Relaxed structures from a DFT study of the etch step (*N)2(*NH)Si(NH2) + HF(g) + MeOH(g) → (*N)2(*NH)SiF + CH3OH(g) + NH3(g) (HF replacing NH2, with MeOH as the proton's relay) on β-Si3N4(0001) with 6.0 NH2 and 6.0 NH per nm²

They can include metastable forms and reference structures, such as a clean host or a free molecule. Learned potentials proposed many of the starting structures, and made any amorphous part.

A slab (CFH50N69OSi45), relaxed in r2SCAN+rVV10 with the first 60 atoms held:
167
Lattice="13.1581 0 0 -6.5791 11.3953 0 0 0 25" pbc="T T F"
H 10.907 0.976 6
H 6.859 1.361 6
H 1.971 1.461 6
H 4.328 4.775 6
H 0.28 5.159 6
H 8.55 5.26 6
H -2.251 8.573 6
H 6.859 8.958 6
H 1.971 9.058 6
H 4.546 1.866 6.36
H -0.657 2.727 6.36
H 9.269 3.005 6.359
H -2.033 5.664 6.36
H 5.922 6.525 6.36
H 2.689 6.803 6.359
H 4.546 9.463 6.36
H -0.657 10.323 6.36
H -3.89 10.602 6.359
N 8.772 0 7.197
Si 10.487 0.212 7.197
Si 7.731 1.379 7.197
Si 1.52 2.207 7.197
N -0.203 2.392 7.197
N 4.609 2.426 7.197
N 8.752 2.779 7.197
N 2.193 3.798 7.197
Si 3.908 4.011 7.197
Si 1.152 5.177 7.197
Si 8.099 6.006 7.197
N -1.97 6.225 7.197
N 6.376 6.191 7.197
N 2.173 6.577 7.197
N -4.386 7.597 7.197
Si -2.672 7.809 7.197
Si 7.731 8.975 7.197
Si 1.52 9.804 7.197
N -0.203 9.989 7.197
N 4.609 10.023 7.197
N -4.406 10.375 7.197
N 4.386 0 8.649
N 10.985 1.02 8.649
N 1.97 1.372 8.649
N 6.783 1.406 8.649
Si 5.059 1.591 8.649
Si -1.152 2.42 8.649
Si 9.251 3.586 8.649
N -2.193 3.799 8.649
N 4.406 4.818 8.649
N 0.203 5.205 8.649
N 8.549 5.171 8.649
Si -1.52 5.389 8.649
Si 5.427 6.218 8.649
Si 2.672 7.384 8.649
N 4.386 7.597 8.649
N -2.173 8.617 8.649
N 1.97 8.969 8.649
N 6.782 9.003 8.649
Si 5.059 9.188 8.649
Si -1.152 10.017 8.649
Si -3.908 11.183 8.649
Si 10.49 0.2 10.101
Si 7.737 1.389 10.102
Si 1.509 2.208 10.103
N -0.218 2.394 10.097
N 4.617 2.413 10.094
N 8.759 2.791 10.094
N 2.192 3.801 10.129
Si 3.915 3.999 10.104
Si 1.159 5.189 10.099
Si 8.085 6.007 10.101
N -1.963 6.209 10.095
N 6.361 6.189 10.095
N 2.179 6.592 10.094
N -4.384 7.596 10.13
Si -2.664 7.797 10.102
Si 7.74 8.987 10.101
Si 1.505 9.804 10.101
N -0.22 9.986 10.095
N 4.619 10.012 10.094
N -4.397 10.389 10.094
N 2.191 11.394 10.127
N 10.98 1.005 11.555
N 1.961 1.382 11.552
N 6.794 1.419 11.555
Si 5.074 1.587 11.557
Si -1.164 2.403 11.555
Si 9.242 3.599 11.556
N 4.412 4.8 11.558
N 0.211 5.221 11.559
N 8.532 5.175 11.557
Si -1.512 5.381 11.555
Si 5.417 6.204 11.557
Si 2.677 7.404 11.55
N 4.394 7.6 11.643
N -2.163 8.593 11.559
N 1.955 8.972 11.555
N 6.798 9.014 11.555
Si 5.081 9.186 11.555
Si -1.163 10.004 11.558
Si -3.912 11.201 11.556
N -2.192 11.393 11.649
N 10.963 3.794 11.653
N -0.15 2.391 12.927
N 4.568 2.452 12.94
N 8.746 2.727 12.939
N -2.028 6.238 12.946
N 6.416 6.209 12.944
N 2.203 6.518 12.93
N -0.154 10.014 12.939
N 4.572 10.054 12.937
N -4.407 10.32 12.933
Si 10.478 0.226 13.02
Si 7.719 1.361 13.02
Si 1.546 2.198 13.03
Si 3.901 4.023 13.026
Si 1.169 5.161 12.995
Si 8.11 6.005 13.019
Si -2.686 7.823 13.021
Si 7.724 8.96 13.02
Si 1.542 9.807 13.018
N 8.772 0.002 13.179
N 2.191 3.796 13.165
N 8.77 7.593 13.183
H 4.141 1.821 13.62
H 9.502 2.686 13.621
H -2.501 5.61 13.598
H 2.975 6.447 13.594
H 6.074 6.882 13.63
H 4.163 9.422 13.625
H -3.665 10.302 13.631
H -0.491 10.697 13.617
H -0.593 2.808 13.735
H -0.544 5.967 14.329
N 10.896 1.116 14.444
N 6.721 1.283 14.425
N 2.127 1.389 14.428
N 4.299 4.915 14.449
N 8.679 5.17 14.428
N -2.237 8.719 14.425
N 6.726 8.888 14.429
N 2.114 8.975 14.419
N 0.204 5.287 14.47
H 1.842 8.011 14.536
H 1.804 0.452 14.613
H 6.04 2.014 14.573
H 8.337 4.228 14.56
H 5.272 5.113 14.63
H -1.262 8.946 14.555
H 6.067 9.64 14.572
H 11.862 1.254 14.704
H 0.821 5.638 15.2
H 10.348 0.856 15.253
H 7.194 1.032 15.281
H 2.17 1.952 15.269
H -0.245 4.013 15.318
H 3.823 4.58 15.279
H 8.589 5.711 15.279
H -2.675 8.424 15.286
H 7.222 8.668 15.281
H 2.053 9.492 15.284
O -0.357 3.214 15.959
H 10.794 3.657 16.234
H 1.004 3.292 16.526
F 1.951 3.414 16.77
C -1.458 3.481 16.82
H 11.548 2.61 17.457
H -1.266 4.35 17.458

A slab (CFH50N69OSi45), relaxed in r2SCAN+rVV10 with the first 60 atoms held:
167
Lattice="13.1581 0 0 -6.5791 11.3953 0 0 0 25" pbc="T T F"
H 10.907 0.976 6
H 6.859 1.361 6
H 1.971 1.461 6
H 4.328 4.775 6
H 0.28 5.159 6
H 8.55 5.26 6
H -2.251 8.573 6
H 6.859 8.958 6
H 1.971 9.058 6
H 4.546 1.866 6.36
H -0.657 2.727 6.36
H 9.269 3.005 6.359
H -2.033 5.664 6.36
H 5.922 6.525 6.36
H 2.689 6.803 6.359
H 4.546 9.463 6.36
H -0.657 10.323 6.36
H -3.89 10.602 6.359
N 8.772 0 7.197
Si 10.487 0.212 7.197
Si 7.731 1.379 7.197
Si 1.52 2.207 7.197
N -0.203 2.392 7.197
N 4.609 2.426 7.197
N 8.752 2.779 7.197
N 2.193 3.798 7.197
Si 3.908 4.011 7.197
Si 1.152 5.177 7.197
Si 8.099 6.006 7.197
N -1.97 6.225 7.197
N 6.376 6.191 7.197
N 2.173 6.577 7.197
N -4.386 7.597 7.197
Si -2.672 7.809 7.197
Si 7.731 8.975 7.197
Si 1.52 9.804 7.197
N -0.203 9.989 7.197
N 4.609 10.023 7.197
N -4.406 10.375 7.197
N 4.386 0 8.649
N 10.985 1.02 8.649
N 1.97 1.372 8.649
N 6.783 1.406 8.649
Si 5.059 1.591 8.649
Si -1.152 2.42 8.649
Si 9.251 3.586 8.649
N -2.193 3.799 8.649
N 4.406 4.818 8.649
N 0.203 5.205 8.649
N 8.549 5.171 8.649
Si -1.52 5.389 8.649
Si 5.427 6.218 8.649
Si 2.672 7.384 8.649
N 4.386 7.597 8.649
N -2.173 8.617 8.649
N 1.97 8.969 8.649
N 6.782 9.003 8.649
Si 5.059 9.188 8.649
Si -1.152 10.017 8.649
Si -3.908 11.183 8.649
Si 10.495 0.2 10.104
Si 7.742 1.387 10.099
Si 1.505 2.208 10.098
N -0.22 2.388 10.096
N 4.615 2.415 10.096
N 8.759 2.792 10.094
N 2.19 3.797 10.125
Si 3.91 4.003 10.103
Si 1.158 5.19 10.103
Si 8.083 6.006 10.102
N -1.963 6.211 10.094
N 6.359 6.19 10.097
N 2.181 6.591 10.094
N -4.387 7.597 10.131
Si -2.666 7.796 10.101
Si 7.738 8.987 10.102
Si 1.508 9.804 10.102
N -0.218 9.988 10.094
N 4.619 10.01 10.095
N -4.396 10.388 10.095
N 2.196 11.394 10.127
Si 5.082 1.586 11.548
N 10.988 1.002 11.56
N 1.954 1.374 11.552
N 6.8 1.406 11.553
Si -1.166 2.407 11.559
Si 9.246 3.604 11.554
N 10.964 3.797 11.647
N 4.398 4.806 11.557
N 0.216 5.218 11.555
N 8.529 5.176 11.557
Si -1.501 5.383 11.555
Si 5.413 6.203 11.559
Si 2.67 7.399 11.556
N 4.388 7.599 11.65
N -2.17 8.599 11.556
N 1.953 8.973 11.556
N 6.796 9.022 11.558
Si 5.075 9.185 11.558
Si -1.161 10.002 11.554
Si -3.907 11.197 11.554
N 4.39 0 11.652
N -0.161 2.413 12.942
N 4.591 2.476 12.922
N 8.748 2.73 12.937
N -2.018 6.247 12.935
N 6.417 6.205 12.943
N 2.175 6.526 12.935
N -0.155 10.014 12.938
N 4.565 10.052 12.941
N -4.387 10.313 12.942
Si 10.479 0.23 13.029
Si 7.731 1.362 13.013
Si 1.532 2.23 12.999
Si 3.897 4.036 13.033
Si 1.139 5.168 13.028
Si 8.113 6.003 13.023
Si -2.683 7.815 13.015
Si 7.722 8.955 13.02
Si 1.541 9.801 13.021
N 2.194 3.801 13.16
N 8.77 7.594 13.181
N 2.191 11.392 13.185
H 9.507 2.681 13.617
H -0.49 3.091 13.632
H -2.421 5.614 13.625
H 2.919 6.494 13.63
H 6.067 6.863 13.637
H 4.153 9.418 13.625
H -3.602 10.204 13.587
H -0.516 10.666 13.631
H 4.58 1.887 13.742
H 1.773 0.353 14.331
N 10.892 1.134 14.436
N 6.74 1.332 14.447
N 0.153 5.098 14.43
N 8.682 5.18 14.43
N -2.239 8.722 14.423
N 6.724 8.896 14.428
N 2.098 8.972 14.429
N 1.891 1.356 14.477
N 4.302 4.885 14.467
H -1.252 8.9 14.549
H 11.843 1.414 14.623
H 8.386 4.226 14.573
H -0.519 5.838 14.567
H 1.787 8.023 14.58
H 6.055 9.641 14.56
H 6.308 2.21 14.703
H 5.256 5.123 14.683
H 2.82 1.508 14.853
H 7.239 0.962 15.246
H 10.401 0.887 15.282
H 3.733 4.697 15.283
H 0.66 4.888 15.283
H 8.639 5.716 15.285
H -2.652 8.37 15.277
H 7.217 8.684 15.284
H 2.074 9.511 15.283
H 0.932 1.904 15.648
O 0.412 2.334 16.421
H 1.33 3.43 16.691
F 1.981 4.175 16.756
H 12.854 0.514 17.114
C 0.276 1.376 17.46
H 1.25 1.024 17.819
H -0.254 1.844 18.289

A slab (CFH50N69OSi45), relaxed in r2SCAN+rVV10 with the first 60 atoms held:
167
Lattice="13.1581 0 0 -6.5791 11.3953 0 0 0 25" pbc="T T F"
H 10.907 0.976 6
H 6.859 1.361 6
H 1.971 1.461 6
H 4.328 4.775 6
H 0.28 5.159 6
H 8.55 5.26 6
H -2.251 8.573 6
H 6.859 8.958 6
H 1.971 9.058 6
H 4.546 1.866 6.36
H -0.657 2.727 6.36
H 9.269 3.005 6.359
H -2.033 5.664 6.36
H 5.922 6.525 6.36
H 2.689 6.803 6.359
H 4.546 9.463 6.36
H -0.657 10.323 6.36
H -3.89 10.602 6.359
N 8.772 0 7.197
Si 10.487 0.212 7.197
Si 7.731 1.379 7.197
Si 1.52 2.207 7.197
N -0.203 2.392 7.197
N 4.609 2.426 7.197
N 8.752 2.779 7.197
N 2.193 3.798 7.197
Si 3.908 4.011 7.197
Si 1.152 5.177 7.197
Si 8.099 6.006 7.197
N -1.97 6.225 7.197
N 6.376 6.191 7.197
N 2.173 6.577 7.197
N -4.386 7.597 7.197
Si -2.672 7.809 7.197
Si 7.731 8.975 7.197
Si 1.52 9.804 7.197
N -0.203 9.989 7.197
N 4.609 10.023 7.197
N -4.406 10.375 7.197
N 4.386 0 8.649
N 10.985 1.02 8.649
N 1.97 1.372 8.649
N 6.783 1.406 8.649
Si 5.059 1.591 8.649
Si -1.152 2.42 8.649
Si 9.251 3.586 8.649
N -2.193 3.799 8.649
N 4.406 4.818 8.649
N 0.203 5.205 8.649
N 8.549 5.171 8.649
Si -1.52 5.389 8.649
Si 5.427 6.218 8.649
Si 2.672 7.384 8.649
N 4.386 7.597 8.649
N -2.173 8.617 8.649
N 1.97 8.969 8.649
N 6.782 9.003 8.649
Si 5.059 9.188 8.649
Si -1.152 10.017 8.649
Si -3.908 11.183 8.649
Si 10.494 0.199 10.1
Si 7.742 1.387 10.099
Si 1.506 2.207 10.102
N -0.218 2.391 10.094
N 4.614 2.414 10.096
N 8.758 2.793 10.094
N 2.192 3.797 10.132
Si 3.911 4.002 10.102
Si 1.159 5.19 10.102
Si 8.084 6.006 10.102
N -1.96 6.212 10.095
N 6.359 6.189 10.096
N 2.182 6.59 10.095
N -4.387 7.597 10.129
Si -2.667 7.796 10.101
Si 7.737 8.988 10.105
Si 1.507 9.804 10.102
N -0.219 9.988 10.094
N 4.619 10.01 10.095
N -4.397 10.39 10.096
N 2.194 11.393 10.123
N 10.984 1.007 11.55
Si 5.082 1.583 11.547
N 1.952 1.376 11.562
N 6.798 1.408 11.551
Si -1.168 2.409 11.551
Si 9.245 3.602 11.557
N -2.194 3.8 11.648
N 4.402 4.805 11.557
N 0.218 5.216 11.557
N 8.531 5.175 11.556
Si -1.503 5.386 11.557
Si 5.415 6.208 11.558
Si 2.668 7.403 11.557
N -2.171 8.599 11.555
N 1.95 8.972 11.555
N 6.797 9.022 11.56
Si 5.075 9.188 11.561
Si -1.16 10 11.556
Si -3.909 11.198 11.557
N 4.387 7.599 11.65
N -2.19 11.394 11.653
N -0.16 2.424 12.932
N 4.587 2.47 12.922
N 8.749 2.727 12.938
N 6.419 6.214 12.942
N -2.012 6.251 12.94
N 2.17 6.526 12.937
N -0.156 10.003 12.939
N 4.569 10.062 12.936
N -4.39 10.318 12.948
Si 10.472 0.233 13.016
Si 7.728 1.36 13.013
Si 1.529 2.225 13.017
Si 3.902 4.032 13.026
Si 1.144 5.164 13.022
Si 8.115 6.008 13.02
Si -2.684 7.819 13.016
Si 7.715 8.961 13.031
Si 1.542 9.799 13.025
N 2.199 3.8 13.188
N -4.388 7.598 13.178
N 2.187 11.391 13.17
H 9.507 2.665 13.62
H -0.507 3.091 13.62
H -2.429 5.619 13.623
H 2.914 6.509 13.632
H 6.084 6.899 13.619
H 4.204 9.434 13.65
H -3.596 10.194 13.581
H -0.515 10.649 13.638
H 4.513 1.86 13.725
H 1.885 0.351 14.321
N 10.896 1.156 14.411
N 6.737 1.323 14.444
N 4.345 4.901 14.443
N 0.147 5.087 14.43
N 8.688 5.181 14.425
N -2.25 8.731 14.422
N 6.729 8.879 14.439
N 2.1 8.983 14.432
H 11.89 1.322 14.5
N 1.885 1.358 14.496
H 8.403 4.223 14.562
H 5.31 5.149 14.598
H -0.513 5.836 14.582
H 1.792 8.045 14.63
H -1.268 8.905 14.58
H 6.282 2.193 14.685
H 6.076 9.615 14.667
H 2.761 1.602 14.94
H 7.249 0.979 15.246
H 10.577 0.704 15.261
H 3.856 4.675 15.295
H 0.637 4.842 15.279
H 8.634 5.713 15.283
H -2.711 8.432 15.27
H 7.211 8.58 15.275
H 2.234 9.532 15.267
H 0.785 1.311 15.792
H -0.866 2.932 16.167
H 12.424 0.001 16.582
O 0.185 1.172 16.589
F 5.214 10.647 16.592
C -0.373 2.415 16.996
H 0.401 3.064 17.419
H -1.112 2.21 17.77

A slab (CFH50N69OSi45), relaxed in r2SCAN+rVV10 with the first 60 atoms held:
167
Lattice="13.1581 0 0 -6.5791 11.3953 0 0 0 25" pbc="T T F"
H 10.907 0.976 6
H 6.859 1.361 6
H 1.971 1.461 6
H 4.328 4.775 6
H 0.28 5.159 6
H 8.55 5.26 6
H -2.251 8.573 6
H 6.859 8.958 6
H 1.971 9.058 6
H 4.546 1.866 6.36
H -0.657 2.727 6.36
H 9.269 3.005 6.359
H -2.033 5.664 6.36
H 5.922 6.525 6.36
H 2.689 6.803 6.359
H 4.546 9.463 6.36
H -0.657 10.323 6.36
H -3.89 10.602 6.359
N 8.772 0 7.197
Si 10.487 0.212 7.197
Si 7.731 1.379 7.197
Si 1.52 2.207 7.197
N -0.203 2.392 7.197
N 4.609 2.426 7.197
N 8.752 2.779 7.197
N 2.193 3.798 7.197
Si 3.908 4.011 7.197
Si 1.152 5.177 7.197
Si 8.099 6.006 7.197
N -1.97 6.225 7.197
N 6.376 6.191 7.197
N 2.173 6.577 7.197
N -4.386 7.597 7.197
Si -2.672 7.809 7.197
Si 7.731 8.975 7.197
Si 1.52 9.804 7.197
N -0.203 9.989 7.197
N 4.609 10.023 7.197
N -4.406 10.375 7.197
N 4.386 0 8.649
N 10.985 1.02 8.649
N 1.97 1.372 8.649
N 6.783 1.406 8.649
Si 5.059 1.591 8.649
Si -1.152 2.42 8.649
Si 9.251 3.586 8.649
N -2.193 3.799 8.649
N 4.406 4.818 8.649
N 0.203 5.205 8.649
N 8.549 5.171 8.649
Si -1.52 5.389 8.649
Si 5.427 6.218 8.649
Si 2.672 7.384 8.649
N 4.386 7.597 8.649
N -2.173 8.617 8.649
N 1.97 8.969 8.649
N 6.782 9.003 8.649
Si 5.059 9.188 8.649
Si -1.152 10.017 8.649
Si -3.908 11.183 8.649
Si 10.493 0.199 10.1
Si 7.742 1.387 10.099
Si 1.505 2.207 10.102
N -0.218 2.391 10.094
N 4.614 2.414 10.096
N 8.758 2.793 10.094
N 2.192 3.797 10.132
Si 3.911 4.002 10.102
Si 1.159 5.19 10.102
Si 8.084 6.006 10.102
N -1.96 6.212 10.095
N 6.359 6.189 10.096
N 2.182 6.59 10.095
N -4.387 7.597 10.129
Si -2.666 7.796 10.101
Si 7.737 8.987 10.104
Si 1.507 9.804 10.102
N -0.219 9.988 10.094
N 4.619 10.01 10.095
N -4.397 10.39 10.096
N 2.195 11.393 10.125
N 10.983 1.007 11.55
Si 5.082 1.583 11.547
N 1.952 1.376 11.561
N 6.798 1.408 11.551
Si -1.168 2.408 11.551
Si 9.245 3.602 11.557
N -2.194 3.8 11.648
N 4.402 4.805 11.557
N 0.218 5.216 11.557
N 8.531 5.175 11.556
Si -1.503 5.385 11.557
Si 5.415 6.208 11.558
Si 2.668 7.403 11.557
N -2.172 8.599 11.555
N 1.95 8.973 11.555
N 6.797 9.021 11.56
Si 5.076 9.188 11.561
Si -1.16 10 11.556
Si -3.909 11.197 11.557
N 4.387 7.599 11.651
N -2.189 11.394 11.653
N -0.16 2.423 12.932
N 4.586 2.47 12.922
N 8.748 2.727 12.938
N 6.419 6.213 12.942
N -2.012 6.251 12.94
N 2.17 6.526 12.937
N -0.156 10.004 12.938
N 4.57 10.062 12.936
N -4.389 10.318 12.949
Si 10.472 0.233 13.016
Si 7.728 1.36 13.013
Si 1.529 2.225 13.017
Si 3.902 4.032 13.026
Si 1.144 5.165 13.022
Si 8.116 6.008 13.02
Si -2.684 7.819 13.016
Si 7.715 8.961 13.031
Si 1.542 9.799 13.025
N 2.199 3.8 13.189
N 8.77 7.598 13.177
N 2.188 11.39 13.17
H 9.506 2.666 13.621
H -0.509 3.088 13.621
H -2.428 5.619 13.623
H 2.913 6.51 13.633
H 6.083 6.898 13.619
H -3.595 10.193 13.581
H -0.515 10.65 13.637
H 4.505 1.858 13.723
H 4.209 9.434 13.651
H 1.893 0.351 14.319
N 10.898 1.155 14.411
N 6.736 1.321 14.443
N 4.345 4.902 14.443
N 0.147 5.087 14.43
N 8.687 5.182 14.426
N -2.25 8.732 14.422
N 6.729 8.879 14.439
N 2.099 8.983 14.432
H 11.893 1.32 14.498
N 1.886 1.357 14.495
H 8.401 4.223 14.562
H 5.31 5.148 14.599
H -0.514 5.835 14.582
H 1.789 8.045 14.631
H -1.268 8.907 14.578
H 6.279 2.19 14.683
H 6.078 9.616 14.67
H 2.758 1.608 14.945
H 7.249 0.979 15.246
H 10.581 0.702 15.262
H 3.854 4.676 15.294
H 0.633 4.838 15.28
H 8.632 5.713 15.283
H -2.71 8.432 15.27
H 7.211 8.576 15.274
H 2.235 9.532 15.267
H 0.784 1.309 15.786
H -0.927 2.901 16.199
H 12.427 0.008 16.588
O 0.193 1.176 16.592
F 5.218 10.653 16.596
C -0.351 2.424 16.998
H 0.444 3.103 17.323
H -1.012 2.239 17.845
